Relaxed surfaces of NiO2MgLi3F3 (I4mm)

Miller indices refer to the conventional cell with roughly a = 2.9 Å, c = 20.6 Å. A slab's termination, or an adsorbate's site, needn't be the most stable one. Unless it was free, the lattice is the bulk crystal's, which may come from another functional.

A (001) slab (6 F, 6 Li, 2 Mg, 2 Ni and 4 O atoms), relaxed in r2SCAN with the first 4 atoms held:
20
Lattice="2.9051 0 0 0 5.8066 0 0 0 22.5497" pbc="T T F"
O 0 0 11.205
O 0 2.903 11.205
Ni 1.453 1.452 11.252
Ni 1.453 4.355 11.252
F 0 0 7.162
Li 1.453 1.452 7.209
F 0 2.904 7.162
Li 1.453 4.356 7.209
F 1.453 1.452 9.127
F 1.453 4.355 9.127
Li 0 0.001 9.173
Li 0 2.904 9.173
Mg 0 0 13.291
O 1.453 1.452 13.347
Mg 0 2.903 13.291
O 1.453 4.355 13.347
Li 1.453 1.452 15.316
Li 1.453 4.356 15.316
F 0 2.902 15.413
F 0 5.806 15.413

A (110) slab (30 F, 30 Li, 10 Mg, 10 Ni and 20 O atoms), relaxed in r2SCAN:
100
Lattice="8.2142 0 0 -2.0535 10.1832 0 0 0 22.5343" pbc="T T F"
O 2.053 2.093 7.123
O 6.16 2.093 7.123
F -0.001 4.131 7.133
F 4.106 4.131 7.133
O 0.001 0.01 7.151
O 4.108 0.01 7.151
Ni 2.058 0.067 7.192
Ni 6.165 0.067 7.192
Mg 0 2.05 7.174
Mg 4.107 2.05 7.174
Li 2.053 4.131 7.175
Li 6.16 4.131 7.175
F 2.053 6.12 7.211
F 6.16 6.12 7.211
F 0 8.109 7.188
F 4.107 8.109 7.188
Li 2.054 8.203 7.214
Li 6.161 8.203 7.214
Li -0.001 6.151 7.276
Li 4.106 6.151 7.276
Ni -0.003 0.039 9.202
Ni 4.104 0.039 9.202
O -0.003 2.128 9.216
Mg 2.051 2.082 9.209
O 4.104 2.128 9.216
Mg 6.158 2.082 9.209
Li -0.003 4.148 9.206
Li 4.105 4.148 9.206
F 2.051 4.159 9.215
F 6.158 4.159 9.215
F -0.003 6.116 9.23
Li 2.051 6.14 9.21
F 4.105 6.116 9.23
Li 6.158 6.14 9.21
F 2.051 8.077 9.232
F 6.158 8.077 9.232
Li -0.003 8.165 9.212
Li 4.104 8.165 9.212
O -0.005 10.175 9.218
O 4.102 10.175 9.218
Ni 2.05 0.034 11.267
Ni 6.157 0.034 11.267
Mg -0.004 2.074 11.267
O 2.05 2.116 11.267
Mg 4.103 2.074 11.267
O 6.157 2.116 11.267
F -0.004 4.165 11.267
Li 2.05 4.162 11.267
F 4.103 4.165 11.267
Li 6.157 4.162 11.267
Li -0.004 6.141 11.267
F 2.05 6.12 11.267
Li 4.103 6.141 11.267
F 6.157 6.12 11.267
F -0.004 8.083 11.267
F 4.103 8.083 11.267
Li 2.05 8.159 11.267
Li 6.157 8.159 11.267
O 2.05 10.172 11.267
O 6.157 10.172 11.267
Ni -0.004 0.039 13.333
Ni 4.103 0.039 13.333
O -0.005 2.129 13.318
Mg 2.049 2.082 13.326
O 4.102 2.129 13.318
Mg 6.156 2.082 13.326
Li -0.005 4.148 13.328
Li 4.102 4.148 13.328
F 2.049 4.16 13.319
F 6.156 4.16 13.319
F -0.005 6.117 13.304
Li 2.048 6.14 13.324
F 4.102 6.117 13.304
Li 6.156 6.14 13.324
F 2.049 8.078 13.303
F 6.156 8.078 13.303
Li -0.005 8.165 13.323
Li 4.103 8.165 13.323
O -0.002 10.175 13.317
O 4.105 10.175 13.317
Ni 2.042 0.067 15.342
Ni 6.149 0.067 15.342
F 2.047 6.12 15.323
F 6.154 6.12 15.323
Li -0.007 6.151 15.258
Li 4.1 6.151 15.258
F -0.007 8.11 15.346
F 4.1 8.11 15.346
Li 2.046 8.204 15.32
Li 6.153 8.204 15.32
O 4.099 0.011 15.384
O 8.206 0.011 15.384
Mg -0.007 2.051 15.36
O 2.046 2.094 15.412
Mg 4.1 2.051 15.36
O 6.154 2.094 15.412
F -0.007 4.131 15.401
Li 2.047 4.132 15.359
F 4.1 4.131 15.401
Li 6.154 4.132 15.359

A (001) slab (6 F, 6 Li, 2 Mg, 2 Ni and 4 O atoms), relaxed in r2SCAN with the first 4 atoms held:
20
Lattice="2.9051 0 0 0 5.8066 0 0 0 22.5724" pbc="T T F"
Mg 1.453 1.452 11.345
Mg 1.453 4.355 11.345
O 0 0 11.393
O 0 2.903 11.393
F 0 0 7.16
F 0 2.903 7.16
Li 1.453 1.452 7.295
Li 1.453 4.356 7.295
Ni 0 0 9.288
O 1.453 1.452 9.266
Ni 0 2.904 9.288
O 1.453 4.355 9.266
Li 0 0 13.425
Li 0 2.903 13.425
F 1.453 1.452 13.452
F 1.453 4.355 13.452
F 0 0 15.423
Li 1.453 1.452 15.371
F 0 2.904 15.423
Li 1.453 4.355 15.371

A (112) slab (36 F, 36 Li, 12 Mg, 12 Ni and 24 O atoms), relaxed in r2SCAN with the first 48 atoms held:
120
Lattice="8.2142 0 0 0.0013 10.3882 0 0 0 26.0166" pbc="T T F"
F 2.05 4.786 10.801
Li 4.103 4.804 10.804
F 6.157 4.786 10.801
Li 8.211 4.804 10.804
F 4.103 6.697 11.186
F 8.21 6.697 11.186
Li 2.05 6.781 11.203
Li 6.157 6.781 11.203
O 2.05 8.751 11.6
Ni 4.103 8.797 11.61
O 6.157 8.751 11.6
Ni 8.211 8.797 11.61
Mg 2.049 0.411 12.013
Mg 6.156 0.411 12.013
O 4.102 0.458 12.023
O 8.209 0.458 12.023
F 2.049 2.465 12.428
Li 4.102 2.457 12.426
F 6.156 2.465 12.428
Li 8.209 2.457 12.426
Li 2.049 4.398 12.817
F 4.102 4.38 12.814
Li 6.156 4.398 12.817
F 8.209 4.38 12.814
F 2.049 6.291 13.199
F 6.156 6.291 13.199
Li 4.102 6.375 13.216
Li 8.209 6.375 13.216
O 4.102 8.345 13.613
O 8.209 8.345 13.613
Ni 2.049 8.391 13.623
Ni 6.156 8.391 13.623
Mg 4.101 0.005 14.026
Mg 8.208 0.005 14.026
O 2.047 0.052 14.036
O 6.154 0.052 14.036
Li 2.047 2.051 14.439
F 4.101 2.059 14.441
Li 6.154 2.051 14.439
F 8.208 2.059 14.441
F 2.047 3.974 14.827
Li 4.101 3.992 14.831
F 6.154 3.974 14.827
Li 8.208 3.992 14.831
F 4.101 5.885 15.212
F 8.208 5.885 15.212
Li 2.047 5.969 15.229
Li 6.154 5.969 15.229
F 0.001 7.724 7.13
F 4.108 7.724 7.13
Li 2.056 7.87 7.212
Li 6.163 7.87 7.212
Ni 0.005 9.717 7.625
O 2.055 9.692 7.583
Ni 4.112 9.717 7.625
O 6.163 9.692 7.583
Mg 2.052 1.259 8.019
O 4.106 1.311 7.981
Mg 6.159 1.259 8.019
O 8.213 1.311 7.981
Li 4.105 3.246 8.422
Li 8.212 3.246 8.422
F 2.051 3.265 8.385
F 6.159 3.265 8.385
F 4.105 5.132 8.847
F 8.212 5.132 8.847
Li 2.051 5.133 8.914
Li 6.158 5.133 8.914
F 2.051 7.075 9.042
Li 4.105 7.14 9.012
F 6.159 7.075 9.042
Li 8.212 7.14 9.012
Ni 2.051 9.226 9.582
O 4.102 9.171 9.59
Ni 6.158 9.226 9.582
O 8.21 9.171 9.59
Mg 4.103 0.835 10.006
Mg 8.21 0.835 10.006
O 2.05 0.881 10.029
O 6.157 0.881 10.029
Li 2.05 2.854 10.43
F 4.103 2.866 10.443
Li 6.157 2.854 10.43
F 8.21 2.866 10.443
O 2.05 7.944 15.618
O 6.157 7.944 15.618
Ni 4.101 7.99 15.64
Ni 8.208 7.99 15.64
Mg 2.047 9.991 16.04
O 4.101 10.035 16.043
Mg 6.154 9.991 16.04
O 8.208 10.035 16.043
F 2.046 1.638 16.446
Li 4.099 1.625 16.433
F 6.153 1.638 16.446
Li 8.206 1.625 16.433
F 4.099 3.597 16.95
F 8.206 3.597 16.95
Li 2.045 3.632 17.003
Li 6.152 3.632 17.003
F 2.044 5.558 17.201
F 6.152 5.558 17.201
Li 4.097 5.675 17.168
Li 8.204 5.675 17.168
O 4.097 7.548 17.647
O 8.204 7.548 17.647
Ni 2.04 7.611 17.617
Ni 6.147 7.611 17.617
Mg 4.098 9.528 18.024
Mg 8.205 9.528 18.024
O 2.045 9.567 18.084
O 6.152 9.567 18.084
Li 2.044 1.124 18.446
Li 6.151 1.124 18.446
F 4.098 1.113 18.495
F 8.205 1.113 18.495
Li 4.097 2.947 18.753
Li 8.204 2.947 18.753
F 2.045 2.977 18.839
F 6.152 2.977 18.839
